Relaxed structures from a DFT study of Sc in place of Hf at the 180° domain wall on (100) in polar orthorhombic (Pca21) HfO2

They can include metastable forms and reference structures, such as a clean host or a free molecule. Learned potentials proposed many of the starting structures, and made any amorphous part.

The defect with the wall at one place (Hf63O128Sc, charge -1), relaxed in r2SCAN+rVV10:
192
Lattice="5.0433 5.0175 0 -5.0433 5.0175 0 -0.0796 -0.0986 41.7542" pbc="T T T"
Hf -4.949 4.924 0.163
Hf 0.094 4.924 0.163
O -2.798 5.773 0.609
O 2.246 5.773 0.609
O -1.246 3.401 1.255
O -1.246 8.419 1.255
O 1.273 3.591 1.36
O 1.273 8.608 1.36
O -0.479 0.784 1.94
O -0.479 5.802 1.94
Hf -2.413 4.884 2.435
Hf 2.63 4.884 2.435
Hf 0.061 2.562 2.775
Hf 0.061 7.579 2.775
O -3.09 6.621 3.238
O 1.953 6.621 3.238
O -1.177 3.94 3.848
O 3.866 3.941 3.848
O -3.705 3.922 3.975
O 1.338 3.922 3.975
O -0.602 1.583 4.521
O -0.602 6.601 4.521
Hf -2.448 2.561 5.042
Hf -2.448 7.578 5.042
Hf 0.076 4.887 5.39
Hf 0.076 9.905 5.39
O -3.126 5.865 5.877
O 1.917 5.865 5.877
O -1.188 3.514 6.44
O -1.188 8.532 6.439
O 1.334 3.522 6.591
O 1.334 8.54 6.591
O -0.609 0.851 7.131
O -0.609 5.868 7.131
Hf -2.45 4.891 7.662
Hf 2.593 4.891 7.662
Hf 0.069 2.56 8.006
Hf 0.07 7.578 8.006
O -3.133 6.602 8.496
O 1.91 6.603 8.496
O -1.191 3.936 9.049
O 3.852 3.936 9.048
O -3.714 3.931 9.204
O 1.33 3.931 9.204
O -0.616 1.584 9.743
O -0.616 6.601 9.743
Hf -2.455 2.566 10.282
Hf -2.454 7.583 10.281
Hf 0.068 4.897 10.624
Hf 0.068 9.914 10.625
O -3.137 5.873 11.111
O 1.906 5.872 11.109
O -1.194 3.525 11.662
O -1.194 8.542 11.66
O 1.328 3.528 11.817
O 1.327 8.545 11.817
O -0.617 0.861 12.356
O -0.617 5.877 12.356
Hf -2.458 4.896 12.901
Hf 2.586 4.897 12.9
Hf 0.066 2.568 13.242
Hf 0.067 7.58 13.246
O -3.139 6.61 13.725
O 1.911 6.614 13.719
O -1.195 3.942 14.278
O 3.849 3.941 14.27
O -3.716 3.94 14.425
O 1.322 3.94 14.428
O -0.615 1.594 14.973
O -0.614 6.603 14.977
Hf -2.455 2.572 15.516
Hf 2.583 2.577 15.518
Hf -4.974 4.911 15.857
Hf 0.065 4.896 15.874
O -3.126 5.879 16.345
O 1.909 5.866 16.323
O -1.198 3.526 16.904
O -1.193 8.554 16.873
O 1.325 3.514 17.038
O 1.332 8.553 17.011
O -0.582 0.842 17.605
O -0.599 5.878 17.619
Hf -2.467 4.894 18.135
Hf 2.577 4.89 18.127
Hf 0.103 7.609 18.447
Hf 0.065 2.557 18.521
O 1.998 6.669 18.876
O -3.091 6.633 18.99
O -1.221 3.932 19.52
O 3.802 3.882 19.479
O -3.728 3.994 19.608
O 1.277 4.003 19.619
O -0.534 1.622 20.268
O -0.327 6.741 20.264
Hf -2.485 2.538 20.706
Hf -2.4 7.606 20.717
Sc 0.035 9.85 21.019
Hf 0 4.913 21.07
O 2.207 5.723 21.436
O -2.258 5.748 21.491
O 1.24 3.313 22.143
O -1.273 3.527 22.207
O 1.252 8.331 22.191
O -1.296 8.666 22.229
O 0.476 0.736 22.833
O 0.26 5.704 22.966
Hf -2.634 4.848 23.273
Hf 2.33 4.854 23.288
Hf -0.075 2.49 23.608
Hf -0.116 7.578 23.635
O -2.044 6.618 24.134
O 3.045 6.576 24.084
O -3.891 3.924 24.748
O 1.151 3.905 24.731
O -1.369 3.883 24.854
O 3.673 3.895 24.869
O 0.533 1.571 25.437
O 0.559 6.593 25.429
Hf -2.633 2.532 25.879
Hf 2.402 2.528 25.894
Hf -0.116 4.857 26.226
Hf -0.109 9.87 26.238
O -1.958 5.836 26.769
O 3.078 5.838 26.763
O 1.146 3.497 27.325
O 1.157 8.503 27.332
O -1.372 3.49 27.473
O -1.373 8.51 27.481
O 0.568 0.818 28.033
O 0.559 5.834 28.03
Hf -2.633 4.863 28.507
Hf 2.404 4.87 28.504
Hf -0.109 2.536 28.848
Hf -0.109 7.553 28.851
O -1.953 6.572 29.393
O 3.09 6.574 29.39
O -3.893 3.905 29.937
O 1.149 3.905 29.934
O -1.372 3.908 30.089
O 3.67 3.909 30.091
O 0.568 1.562 30.642
O 0.571 6.578 30.641
Hf -2.634 2.536 31.126
Hf 2.408 2.536 31.124
Hf -0.112 4.866 31.468
Hf -0.112 9.884 31.468
O -1.951 5.848 32.007
O 3.092 5.849 32.007
O 1.147 3.502 32.547
O 1.147 8.519 32.547
O -1.375 3.496 32.702
O -1.375 8.514 32.703
O 0.566 0.829 33.255
O 0.566 5.847 33.255
Hf -2.636 4.873 33.744
Hf 2.407 4.872 33.744
Hf -0.116 2.541 34.087
Hf -0.116 7.559 34.087
O -1.958 6.582 34.62
O 3.086 6.582 34.619
O -3.9 3.91 35.16
O 1.143 3.91 35.16
O -1.378 3.918 35.311
O 3.665 3.918 35.311
O 0.559 1.568 35.874
O 0.56 6.585 35.874
Hf -2.642 2.546 36.36
Hf 2.401 2.546 36.36
Hf -0.119 4.872 36.707
Hf -0.119 9.889 36.708
O -1.964 5.85 37.23
O 3.079 5.85 37.23
O 1.139 3.511 37.776
O 1.139 8.528 37.776
O -1.389 3.492 37.903
O -1.389 8.509 37.903
O 0.524 0.811 38.513
O 0.524 5.829 38.513
Hf -2.627 4.871 38.974
Hf 2.416 4.871 38.974
Hf -0.154 2.549 39.315
Hf -0.153 7.566 39.315
O -2.087 6.648 39.811
O 2.956 6.648 39.811
O -3.84 3.842 40.39
O 1.203 3.842 40.39
O -1.32 4.032 40.496
O 3.723 4.032 40.496
O 0.232 1.66 41.142
O 0.232 6.678 41.142
Hf -2.661 2.509 41.586
Hf 2.383 2.509 41.586

The defect with the wall at one place (Hf63O128Sc, charge -1), relaxed in r2SCAN+rVV10:
192
Lattice="5.0433 5.0175 0 -5.0433 5.0175 0 -0.0796 -0.0986 41.7542" pbc="T T T"
Hf -4.946 4.927 0.163
Hf 0.097 4.927 0.163
O -2.796 5.775 0.609
O 2.247 5.775 0.609
O -1.243 3.401 1.254
O -1.243 8.418 1.254
O 1.276 3.592 1.36
O 1.276 8.61 1.36
O -0.477 0.784 1.939
O -0.477 5.801 1.939
Hf -2.408 4.882 2.434
Hf 2.635 4.882 2.434
Hf 0.065 2.56 2.775
Hf 0.065 7.578 2.775
O -3.087 6.618 3.237
O 1.957 6.618 3.237
O -1.172 3.937 3.847
O 3.871 3.937 3.847
O -3.7 3.918 3.975
O 1.344 3.918 3.975
O -0.596 1.578 4.52
O -0.596 6.595 4.52
Hf -2.442 2.554 5.042
Hf -2.442 7.572 5.042
Hf 0.082 4.881 5.389
Hf 0.082 9.899 5.389
O -3.119 5.858 5.877
O 1.924 5.858 5.877
O -1.181 3.506 6.439
O -1.181 8.524 6.438
O 1.341 3.515 6.591
O 1.341 8.532 6.591
O -0.602 0.842 7.131
O -0.602 5.86 7.131
Hf -2.442 4.88 7.662
Hf 2.602 4.88 7.662
Hf 0.079 2.549 8.006
Hf 0.079 7.567 8.005
O -3.125 6.59 8.496
O 1.918 6.591 8.496
O -1.181 3.923 9.048
O 3.862 3.923 9.047
O -3.703 3.918 9.204
O 1.34 3.917 9.205
O -0.606 1.57 9.742
O -0.606 6.587 9.742
Hf -2.444 2.551 10.282
Hf -2.444 7.568 10.282
Hf 0.079 4.882 10.624
Hf 0.079 9.9 10.625
O -3.126 5.857 11.112
O 1.917 5.857 11.111
O -1.181 3.507 11.661
O -1.181 8.525 11.658
O 1.34 3.513 11.819
O 1.34 8.53 11.818
O -0.606 0.844 12.355
O -0.606 5.86 12.354
Hf -2.443 4.876 12.901
Hf 2.6 4.877 12.901
Hf 0.08 2.548 13.244
Hf 0.081 7.56 13.243
O -3.126 6.588 13.725
O 1.92 6.59 13.723
O -1.18 3.921 14.278
O 3.864 3.918 14.269
O -3.701 3.915 14.429
O 1.34 3.915 14.435
O -0.604 1.566 14.969
O -0.603 6.58 14.97
Hf -2.441 2.549 15.52
Hf -2.443 7.567 15.52
Hf -4.959 4.881 15.855
Hf 0.083 4.88 15.875
O -3.12 5.851 16.338
O 1.925 5.851 16.336
O -1.179 3.5 16.9
O -1.174 8.525 16.873
O 1.342 8.522 17.034
O 1.345 3.506 17.052
O -0.59 0.834 17.588
O -0.599 5.862 17.596
Hf -2.448 4.872 18.136
Hf 2.612 4.864 18.135
Hf 0.086 2.526 18.503
Hf 0.094 7.576 18.478
O -3.107 6.595 18.955
O 1.935 6.581 18.951
O -1.169 3.94 19.514
O 3.855 3.884 19.476
O -3.686 3.91 19.63
O 1.343 3.924 19.663
O -0.596 1.593 20.226
O -0.554 6.598 20.239
Hf -2.432 2.555 20.718
Hf -2.407 7.582 20.737
Sc -4.913 4.89 21.07
Hf 0.096 4.877 21.077
O -3.011 5.839 21.555
O 1.956 5.833 21.556
O -1.175 3.529 22.136
O 1.34 3.485 22.244
O -1.184 8.525 22.157
O 1.356 8.495 22.246
O -0.488 0.795 22.941
O -0.474 5.806 22.923
Hf -2.447 4.896 23.295
Hf 2.629 4.895 23.301
Hf 0.115 2.559 23.643
Hf 0.114 7.606 23.625
O -2.814 6.733 24.068
O 2.244 6.731 24.065
O -1.278 3.8 24.805
O 3.767 3.8 24.815
O -3.801 4.137 24.802
O 1.253 4.139 24.805
O 0.253 6.743 25.546
O 0.254 1.73 25.563
Hf -2.681 2.577 25.907
Hf 2.364 2.581 25.913
Hf -0.113 4.899 26.235
Hf 4.928 4.899 26.245
O -2.074 5.823 26.702
O 2.972 5.824 26.705
O 1.15 3.497 27.362
O 1.149 8.514 27.359
O -1.374 3.538 27.473
O -1.374 8.557 27.476
O 0.52 0.816 28.057
O 0.519 5.836 28.052
Hf -2.65 4.889 28.505
Hf 2.391 4.89 28.507
Hf -0.122 2.566 28.85
Hf -0.121 7.581 28.851
O -1.979 6.607 29.369
O 3.064 6.608 29.37
O -3.9 3.931 29.945
O 1.142 3.932 29.945
O -1.381 3.931 30.089
O 3.661 3.93 30.09
O 0.551 1.589 30.646
O 0.552 6.606 30.645
Hf -2.644 2.557 31.123
Hf 2.398 2.557 31.123
Hf -0.118 4.886 31.469
Hf 4.926 4.886 31.468
O -1.964 5.866 32
O 3.08 5.866 32
O 1.142 8.535 32.55
O 1.142 3.518 32.55
O -1.38 3.515 32.701
O -1.38 8.532 32.701
O 0.559 0.844 33.256
O 0.559 5.862 33.256
Hf -2.641 4.888 33.743
Hf 2.402 4.888 33.742
Hf -0.12 2.558 34.087
Hf -0.12 7.576 34.087
O -1.962 6.597 34.617
O 3.082 6.597 34.617
O -3.902 3.925 35.16
O 1.141 3.924 35.16
O -1.381 3.932 35.31
O 3.662 3.932 35.311
O 0.556 1.581 35.874
O 0.556 6.599 35.874
Hf -2.644 2.557 36.359
Hf 2.399 2.557 36.359
Hf -0.119 4.884 36.707
Hf 4.924 4.884 36.707
O -1.966 5.86 37.229
O 3.077 5.86 37.229
O 1.138 3.52 37.776
O 1.138 8.538 37.776
O -1.389 3.502 37.902
O -1.389 8.519 37.902
O 0.525 0.82 38.513
O 0.525 5.837 38.513
Hf -2.627 4.878 38.974
Hf 2.416 4.878 38.974
Hf -0.153 2.557 39.315
Hf -0.153 7.574 39.315
O -2.085 6.654 39.81
O 2.958 6.654 39.811
O -3.838 3.846 40.39
O 1.206 3.846 40.39
O -1.319 4.037 40.496
O 3.725 4.037 40.496
O 0.235 1.664 41.141
O 0.235 6.681 41.141
Hf -2.659 2.511 41.586
Hf 2.384 2.511 41.586

The defect with the wall at one place (Hf63O128Sc, charge -1), relaxed in r2SCAN+rVV10:
192
Lattice="5.0433 5.0175 0 -5.0433 5.0175 0 -0.0796 -0.0986 41.7542" pbc="T T T"
Hf -4.947 4.924 0.162
Hf 0.097 4.925 0.162
O -2.796 5.773 0.609
O 2.247 5.773 0.608
O -1.244 3.399 1.254
O -1.244 8.417 1.254
O 1.276 3.59 1.36
O 1.276 8.608 1.36
O -0.477 0.782 1.939
O -0.477 5.8 1.939
Hf -2.409 4.881 2.434
Hf 2.635 4.881 2.434
Hf 0.065 2.559 2.774
Hf 0.065 7.577 2.774
O -3.087 6.617 3.237
O 1.957 6.618 3.237
O -1.172 3.936 3.847
O 3.871 3.936 3.847
O -3.7 3.917 3.974
O 1.344 3.917 3.974
O -0.596 1.578 4.52
O -0.596 6.595 4.52
Hf -2.442 2.554 5.041
Hf -2.441 7.572 5.041
Hf 0.083 4.881 5.389
Hf 0.083 9.899 5.388
O -3.119 5.859 5.876
O 1.925 5.858 5.876
O -1.18 3.506 6.438
O -1.18 8.524 6.438
O 1.342 3.515 6.59
O 1.342 8.533 6.59
O -0.601 0.842 7.13
O -0.601 5.86 7.13
Hf -2.441 4.881 7.662
Hf 2.603 4.881 7.662
Hf 0.079 2.55 8.005
Hf 0.079 7.568 8.005
O -3.124 6.592 8.496
O 1.919 6.592 8.496
O -1.18 3.925 9.047
O 3.863 3.925 9.046
O -3.702 3.919 9.204
O 1.341 3.919 9.204
O -0.605 1.572 9.741
O -0.605 6.589 9.741
Hf -2.443 2.553 10.281
Hf -2.443 7.57 10.281
Hf 0.08 4.884 10.623
Hf 0.08 9.902 10.624
O -3.125 5.86 11.111
O 1.918 5.86 11.11
O -1.179 3.51 11.66
O -1.179 8.527 11.658
O 1.341 3.516 11.819
O 1.341 8.533 11.818
O -0.606 0.848 12.354
O -0.606 5.863 12.353
Hf -2.442 4.88 12.901
Hf 2.601 4.88 12.901
Hf 0.081 2.551 13.243
Hf 0.082 7.564 13.243
O -3.126 6.591 13.725
O 1.92 6.593 13.724
O -1.178 3.925 14.277
O 3.865 3.922 14.268
O -3.7 3.918 14.43
O 1.342 3.918 14.437
O -0.605 1.569 14.966
O -0.604 6.583 14.967
Hf -2.439 2.554 15.52
Hf -2.442 7.571 15.52
Hf -4.959 4.886 15.854
Hf 0.084 4.886 15.874
O -3.123 5.859 16.341
O 1.923 5.859 16.338
O -1.177 3.506 16.898
O -1.172 8.53 16.872
O 1.344 8.53 17.039
O 1.348 3.513 17.056
O -0.595 0.843 17.582
O -0.604 5.871 17.59
Hf -2.447 4.878 18.139
Hf 2.614 4.87 18.137
Hf 0.085 2.532 18.502
Hf 0.092 7.581 18.479
O -3.115 6.594 18.963
O 1.925 6.581 18.957
O -1.167 3.946 19.511
O 3.855 3.89 19.476
O -3.685 3.912 19.643
O 1.345 3.926 19.674
O -0.612 1.588 20.207
O -0.571 6.593 20.224
Hf -2.431 2.558 20.721
Hf -2.407 7.586 20.74
Sc -4.917 4.902 21.074
Hf 0.095 4.888 21.08
O -3.041 5.871 21.589
O 1.931 5.862 21.58
O -1.164 3.522 22.127
O -1.173 8.511 22.157
O 1.351 3.512 22.275
O 1.371 8.517 22.281
O -0.583 0.849 22.882
O -0.549 5.843 22.879
Hf -2.434 4.889 23.307
Hf 2.638 4.89 23.312
Hf 0.099 2.555 23.664
Hf 0.102 7.598 23.651
O -3.08 6.623 24.185
O 1.972 6.621 24.183
O -1.178 3.904 24.752
O 3.868 3.913 24.767
O -3.702 3.958 24.861
O 1.348 3.957 24.863
O -0.48 1.636 25.548
O -0.485 6.65 25.534
Hf -2.438 2.545 25.919
Hf -2.437 7.565 25.923
Hf 0.114 4.869 26.248
Hf -4.929 4.869 26.259
O -2.805 5.724 26.682
O 2.239 5.725 26.684
O 1.246 3.305 27.421
O -1.278 3.643 27.423
O 1.245 8.322 27.419
O -1.278 8.66 27.428
O 0.254 0.698 28.17
O 0.25 5.716 28.163
Hf -2.678 4.862 28.531
Hf 2.363 4.862 28.531
Hf -0.117 2.544 28.86
Hf -0.116 7.56 28.862
O -2.073 6.636 29.319
O 2.97 6.637 29.317
O -3.895 3.945 29.976
O 1.147 3.945 29.976
O -1.376 3.903 30.089
O 3.667 3.903 30.09
O 0.517 1.606 30.67
O 0.518 6.622 30.669
Hf -2.653 2.552 31.127
Hf 2.39 2.552 31.127
Hf -0.124 4.877 31.471
Hf -0.123 9.895 31.47
O -1.982 5.85 31.983
O 3.061 5.849 31.983
O 1.139 3.508 32.561
O 1.139 8.525 32.56
O -1.384 3.509 32.702
O -1.384 8.527 32.702
O 0.547 0.833 33.261
O 0.547 5.851 33.261
Hf -2.647 4.881 33.743
Hf 2.397 4.881 33.743
Hf -0.123 2.553 34.089
Hf -0.123 7.571 34.088
O -1.97 6.593 34.612
O 3.074 6.593 34.612
O -3.904 3.921 35.164
O 1.139 3.921 35.164
O -1.383 3.927 35.31
O 3.66 3.927 35.311
O 0.551 1.578 35.876
O 0.551 6.596 35.876
Hf -2.647 2.552 36.359
Hf 2.396 2.552 36.359
Hf -0.122 4.879 36.708
Hf 4.922 4.879 36.708
O -1.969 5.855 37.228
O 3.074 5.855 37.228
O 1.137 3.515 37.777
O 1.137 8.533 37.777
O -1.391 3.497 37.902
O -1.391 8.515 37.902
O 0.522 0.815 38.513
O 0.522 5.832 38.513
Hf -2.629 4.875 38.974
Hf 2.415 4.875 38.974
Hf -0.154 2.553 39.314
Hf -0.154 7.57 39.314
O -2.087 6.651 39.81
O 2.956 6.651 39.81
O -3.839 3.843 40.39
O 1.204 3.843 40.39
O -1.32 4.034 40.495
O 3.723 4.034 40.495
O 0.233 1.661 41.141
O 0.233 6.679 41.141
Hf -2.66 2.509 41.586
Hf 2.384 2.509 41.586
